Relaxed surfaces of LiGaN (P-3m1)

Miller indices refer to the conventional cell with roughly a = 3.2 Å, c = 7.1 Å. A slab's termination, or an adsorbate's site, needn't be the most stable one. Unless it was free, the lattice is the bulk crystal's, which may come from another functional.

A (0001) slab (4 Ga, 4 Li and 4 N atoms), relaxed in r2SCAN:
12
Lattice="3.1558 0 0 -1.5779 2.733 0 0 0 27.4334" pbc="T T F"
Li 1.578 0.911 7.014
N 0 1.822 7.899
Ga 0 0 8.807
Ga 0 0 11.261
N 1.578 0.911 12.189
Li 0 1.822 13.032
Li 1.578 0.911 14.402
N 0 1.822 15.244
Ga 0 0 16.173
Ga 0 0 18.626
N 1.578 0.911 19.534
Li 0 1.822 20.42
